Relaxed point defects in SbSe2 (C2/m)

Each is one defect in a periodic cell, named by the atoms that it adds and removes. Nearby atoms may have rearranged, and its site needn't be the most stable one. Unless it was free, the lattice is the bulk crystal's, which may come from another functional.

Se in place of one Sb atom (Sb15Se33, charge -1), loosely relaxed in r2SCAN+rVV10:
48
Lattice="8.1592 -6.0896 0.0819 -1.0075 2.0299 -9.9513 8.1592 10.1493 0.0819" pbc="T T T"
Se 6.188 2.115 -9.274
Se 6.163 6.151 -9.295
Se 6.168 10.138 -9.296
Se 6.157 -1.899 -9.2
Sb 1.596 1.986 -9.061
Sb 9.738 4.013 -9.066
Sb 9.727 8.072 -9.085
Sb 9.721 -0.08 -9.048
Se 3.478 -0.155 -8.355
Se 11.619 1.996 -8.324
Se 3.487 3.995 -8.349
Se 11.559 6.012 -8.277
Se 8.095 -2.217 -6.37
Se 8.041 2.014 -6.406
Se 8.01 6.037 -6.414
Se 8.049 10.306 -6.411
Se 6.588 -4.045 -6.295
Sb 6.224 3.999 -5.817
Sb 5.858 -0.163 -5.652
Sb 5.841 8.085 -5.629
Se 10.555 0.174 -5.518
Se 10.513 8.276 -5.48
Se 2.515 2.175 -5.363
Se 10.681 4.138 -5.381
Se 4.495 -2.263 -4.615
Se 4.47 6.019 -4.456
Se 4.609 1.853 -4.32
Se 12.783 4.024 -4.298
Sb 9.222 2.144 -4.099
Sb 9.119 6.246 -4.06
Sb 0.926 0.259 -4.03
Sb 8.966 -2.031 -3.785
Se 7.13 -0.01 -3.377
Se 7.206 4.116 -3.418
Se 7.191 8.162 -3.398
Se 7.287 -3.935 -3.131
Se 3.752 4.074 -1.496
Se 3.758 0.029 -1.439
Se 11.953 2.105 -1.427
Se 11.969 6.112 -1.435
Sb 5.695 6.162 -0.753
Sb 5.726 -1.999 -0.711
Sb 5.647 2.073 -0.744
Se 9.226 -0.161 -0.555
Se 9.203 3.966 -0.58
Sb 13.793 4.125 -0.639
Se 9.234 8.081 -0.554
Se 9.245 -4.198 -0.403

Se in place of one Sb atom (Sb15Se33, charge -3), loosely relaxed in r2SCAN+rVV10:
48
Lattice="8.1592 -6.0896 0.0819 -1.0075 2.0299 -9.9513 8.1592 10.1493 0.0819" pbc="T T T"
Se 6.137 10.041 -9.366
Se 6.061 6.168 -9.289
Se 6.059 -1.958 -9.201
Se 6.102 2.08 -9.232
Sb 1.467 1.932 -9.105
Sb 9.669 8.03 -9.068
Sb 9.674 -0.128 -8.98
Sb 9.68 3.953 -8.939
Se 3.389 -0.128 -8.389
Se 3.404 3.955 -8.384
Se 11.605 1.984 -8.308
Se 11.5 6.067 -8.261
Se 14.515 5.55 -6.614
Se 8.087 10.119 -6.452
Se 8.263 -1.79 -6.37
Se 8.068 2.09 -6.36
Se 8.062 6.092 -6.386
Sb 6.092 -0.355 -5.763
Sb 6.148 3.982 -5.661
Sb 6.037 8.185 -5.637
Se 10.786 0.23 -5.369
Se 2.502 2.317 -5.44
Se 10.672 8.367 -5.39
Se 10.804 4.225 -5.24
Se 4.715 -2.542 -4.875
Se 4.596 1.901 -4.365
Se 4.698 6.114 -4.299
Sb 9.248 2.203 -4.061
Sb 9.25 6.38 -4.09
Sb 0.903 0.412 -4.009
Se 12.792 3.793 -4.014
Sb 9.097 -1.864 -3.915
Se 7.281 -3.828 -3.386
Se 7.127 0.07 -3.387
Se 7.273 4.154 -3.334
Se 7.295 8.288 -3.339
Se 3.695 0.021 -1.471
Se 3.635 3.97 -1.481
Se 11.918 6.093 -1.436
Se 11.81 2.093 -1.349
Sb 5.52 2.067 -0.812
Sb 5.642 6.14 -0.779
Sb 5.691 -2.017 -0.711
Sb 13.678 4.065 -0.665
Se 9.224 8.073 -0.64
Se 9.174 -0.122 -0.471
Se 9.138 3.904 -0.497
Se 9.158 -4.152 -0.411

Se in place of one Sb atom (Sb15Se33, charge -2, atomic moments summing to 0.6 μB), loosely relaxed in r2SCAN+rVV10:
48
Lattice="8.1592 -6.0896 0.0819 -1.0075 2.0299 -9.9513 8.1592 10.1493 0.0819" pbc="T T T"
Se 6.081 6.175 -9.296
Se 6.087 10.061 -9.344
Se 6.073 -1.913 -9.205
Se 6.111 2.1 -9.239
Sb 1.507 1.958 -9.059
Sb 9.672 8.038 -9.06
Sb 9.677 -0.116 -8.993
Sb 9.68 3.975 -8.998
Se 3.412 -0.141 -8.392
Se 3.43 3.985 -8.368
Se 11.596 2.012 -8.328
Se 11.515 6.044 -8.28
Se 14.822 5.832 -6.552
Se 8.194 -1.895 -6.366
Se 8.077 2.047 -6.379
Se 8.055 6.064 -6.406
Se 8.119 10.144 -6.441
Sb 6.011 -0.284 -5.714
Sb 6.197 3.949 -5.712
Sb 5.954 8.087 -5.616
Se 10.709 0.234 -5.424
Se 2.51 2.271 -5.412
Se 10.633 8.316 -5.41
Se 10.765 4.202 -5.303
Se 4.667 -2.433 -4.736
Se 4.61 1.87 -4.349
Se 4.615 6.046 -4.345
Se 12.829 3.899 -4.165
Sb 9.245 2.178 -4.065
Sb 9.215 6.311 -4.089
Sb 0.937 0.342 -4.013
Sb 9.038 -1.928 -3.878
Se 7.144 0.06 -3.377
Se 7.242 4.131 -3.351
Se 7.262 8.241 -3.363
Se 7.3 -3.875 -3.299
Se 3.658 4.004 -1.481
Se 3.691 0.032 -1.446
Se 11.843 2.106 -1.395
Se 11.913 6.114 -1.425
Sb 5.552 2.066 -0.788
Sb 5.637 6.126 -0.788
Sb 5.689 -2.009 -0.727
Sb 13.691 4.073 -0.676
Se 9.178 8.096 -0.554
Se 9.17 -0.143 -0.493
Se 9.147 3.94 -0.531
Se 9.18 -4.167 -0.376
